Relaxed surfaces of BaScO3 (Pm-3m)

Miller indices refer to the conventional cell with roughly a = 4.2 Å. A slab's termination, or an adsorbate's site, needn't be the most stable one. Unless it was free, the lattice is the bulk crystal's, which may come from another functional.

A (311) slab (9 Ba, 27 O and 9 Sc atoms, net moment 6.9 μB), relaxed in PBEsol with the first 20 atoms held:
45
Lattice="5.8616 0 0 2.9308 9.7204 0 0 0 26.4225" pbc="T T F"
O 1.465 1.326 11.024
O 4.396 1.326 11.024
Ba 2.931 6.186 11.024
O 5.862 6.186 11.024
Sc 0 0 11.649
O 2.931 3.535 12.274
Ba 5.862 3.535 12.274
O 4.396 8.395 12.274
O 7.327 8.395 12.274
Sc 5.862 7.069 12.899
Ba 2.931 0.884 13.524
O 5.862 0.884 13.524
O 4.396 5.744 13.524
O 7.327 5.744 13.524
Sc 2.931 4.418 14.149
O 1.465 3.093 14.773
O 4.396 3.093 14.773
Ba 2.931 7.953 14.773
O 5.862 7.953 14.773
Sc 5.862 1.767 15.398
Sc 2.931 7.712 8.101
O 4.445 6.724 8.537
O 7.279 6.724 8.537
O 2.931 1.432 8.687
Ba 5.862 1.864 8.842
Sc 5.862 5.416 9.262
O 2.931 9.032 9.507
O 1.381 3.921 9.687
O 4.481 3.921 9.687
Ba 5.862 8.82 9.953
Sc 2.931 2.715 10.356
Ba 5.862 5.259 15.832
O 1.461 0.394 16.033
O 4.401 0.394 16.033
O 2.931 5.211 16.153
Sc 5.862 8.741 16.714
Ba 2.931 2.577 17.069
O 5.862 2.508 17.308
O 4.355 7.53 17.414
O 7.368 7.53 17.414
Sc 2.931 6.275 17.752
Ba 5.862 0.074 18.261
O 2.931 0.334 18.333
O 2.272 4.748 19.218
O 3.59 4.748 19.218

A (211) slab (7 Ba, 21 O and 7 Sc atoms, net moment 4.9 μB), relaxed in PBEsol with the first 15 atoms held:
35
Lattice="5.8616 0 0 0 7.179 0 0 0 26.7987" pbc="T T F"
O 1.465 2.393 11.284
O 4.396 2.393 11.284
Sc 0 1.196 12.13
Ba 0 4.786 12.13
O 2.931 4.786 12.13
O 1.465 0 12.976
O 4.396 0 12.976
O 0 2.393 13.822
Ba 2.931 2.393 13.822
Sc 2.931 5.982 13.822
O 1.465 4.786 14.668
O 4.396 4.786 14.668
Ba 0 0 15.514
O 2.931 0 15.514
Sc 0 3.589 15.514
O 5.716 6.204 6.745
O 0.209 0.182 7.248
Sc 0.022 5.895 8.911
Ba 0.015 2.432 8.977
O 3.342 2.059 9.124
O 1.431 4.709 9.458
O 4.428 4.848 9.59
O 0.075 0.109 10.286
Sc 2.93 3.658 10.407
Ba 2.94 7.162 10.639
O 1.356 2.278 16.431
O 4.342 2.44 16.48
Ba 2.926 4.762 16.958
Sc 2.896 1.152 17.218
O 0.111 4.681 17.444
O 4.457 7.151 18.133
O 1.477 0.036 18.366
Ba 5.852 2.294 18.584
O 3.284 2.731 18.633
Sc 0.015 6.086 18.707

A (221) slab (8 Ba, 24 O and 8 Sc atoms, net moment 5.9 μB), relaxed in PBEsol with the first 15 atoms held:
40
Lattice="5.8616 0 0 2.9308 8.7924 0 0 0 26.162" pbc="T T F"
Ba 2.931 6.839 11.354
O 5.862 6.839 11.354
Sc 2.931 0 12.045
O 1.465 4.396 12.045
O 4.396 4.396 12.045
O 2.931 1.954 12.736
Ba 5.862 1.954 12.736
Sc 2.931 3.908 13.426
O 4.396 8.304 13.426
O 7.327 8.304 13.426
O 2.931 5.862 14.117
Ba 5.862 5.862 14.117
O 1.465 3.419 14.808
O 4.396 3.419 14.808
Sc 2.931 7.815 14.808
O 1.448 1.674 7.613
O 2.732 1.706 7.614
Sc 2.911 6.055 8.129
O 2.82 7.974 8.222
Ba 5.875 7.779 8.887
O 7.336 5.506 9.198
O 4.375 5.566 9.195
Sc 5.883 0.972 9.401
O 5.797 2.897 9.897
Ba 2.941 2.982 10.236
O 1.487 0.462 10.535
O 4.339 0.479 10.502
Sc 5.854 4.855 10.648
Ba 2.966 1.024 15.335
O 5.817 1.009 15.482
O 4.588 7.503 16.124
Sc 5.869 3.015 16.174
O 7.629 7.273 16.566
Ba 2.952 4.768 16.707
O 5.685 4.878 16.971
O 1.703 2.442 17.22
O 4.56 1.844 17.305
Sc 5.878 6.783 17.371
Ba 0.364 0.186 18.078
O 5.039 7.599 18.971

A (110) slab (4 Ba, 12 O and 4 Sc atoms, net moment 4 μB), relaxed in PBEsol:
20
Lattice="4.1448 0 0 0 5.8616 0 0 0 27.5232" pbc="T T F"
O 2.072 4.039 8.448
O 0 0.282 9.189
Sc 2.072 5.838 9.419
Ba 0 2.966 9.537
O 2.072 1.484 10.776
O 2.072 4.433 10.795
O 0 2.896 12.296
Sc 2.072 2.905 12.331
Ba 0 0.016 12.374
O 2.072 4.443 13.688
O 2.072 1.512 13.836
Ba 0 2.946 15.149
O 0 5.827 15.227
Sc 2.072 5.835 15.192
O 2.072 1.502 16.728
O 2.072 4.415 16.747
Ba 0 0.035 17.987
Sc 2.072 2.907 18.104
O 0 3.213 18.334
O 2.072 1.108 19.075

A (100) slab (3 Ba, 9 O and 3 Sc atoms, net moment 3 μB), relaxed in PBEsol with the first 5 atoms held:
15
Lattice="4.1448 0 0 0 4.1448 0 0 0 26.162" pbc="T T F"
O 2.072 0 12.045
O 0 2.072 12.045
Sc 2.072 2.072 12.045
Ba 0 0 14.117
O 2.072 2.072 14.117
O 2.072 0 7.951
O 0 2.072 7.951
Sc 2.072 2.072 7.989
Ba 0 0 9.965
O 2.072 2.072 9.966
O 2.072 0 16.245
O 0 2.072 16.245
Sc 2.072 2.072 16.18
Ba 0 0 18.01
O 2.072 2.072 18.284

A (320) slab (9 Ba, 27 O and 9 Sc atoms, net moment 9 μB), relaxed in PBEsol with the first 20 atoms held:
45
Lattice="4.1448 0 0 0 14.9442 0 0 0 27.8704" pbc="T T F"
O 2.072 3.449 11.923
O 0 10.921 11.923
Sc 2.072 10.921 11.923
O 2.072 6.323 12.498
Ba 0 13.795 12.498
O 0 1.724 13.073
Sc 2.072 1.724 13.073
O 2.072 9.196 13.073
Ba 0 4.598 13.648
O 2.072 12.07 13.648
O 2.072 0 14.223
O 0 7.472 14.223
Sc 2.072 7.472 14.223
O 2.072 2.874 14.797
Ba 0 10.346 14.797
O 2.072 5.748 15.372
O 0 13.22 15.372
Sc 2.072 13.22 15.372
Ba 0 1.15 15.947
O 2.072 8.622 15.947
O 2.072 12.639 8.384
Ba 0 11.362 9.23
O 2.072 3.57 9.527
O 0 14.64 9.456
Sc 2.072 14.295 9.622
O 2.072 9.718 10.23
Ba 0 2.257 10.344
O 0 5.501 10.703
O 2.072 12.664 10.719
Sc 2.072 5.128 10.856
O 2.072 0.58 11.257
Ba 0 8.14 11.558
Sc 2.072 3.933 16.42
O 0 4.23 16.598
O 2.072 11.502 16.611
Ba 0 6.902 16.937
O 2.072 14.397 17.163
O 2.072 2.249 17.545
Sc 2.072 9.724 17.597
O 0 9.984 17.864
Ba 0 12.741 18.115
O 2.072 7.77 18.205
Sc 2.072 0.675 18.755
O 0 0.729 18.942
O 2.072 13.646 19.371
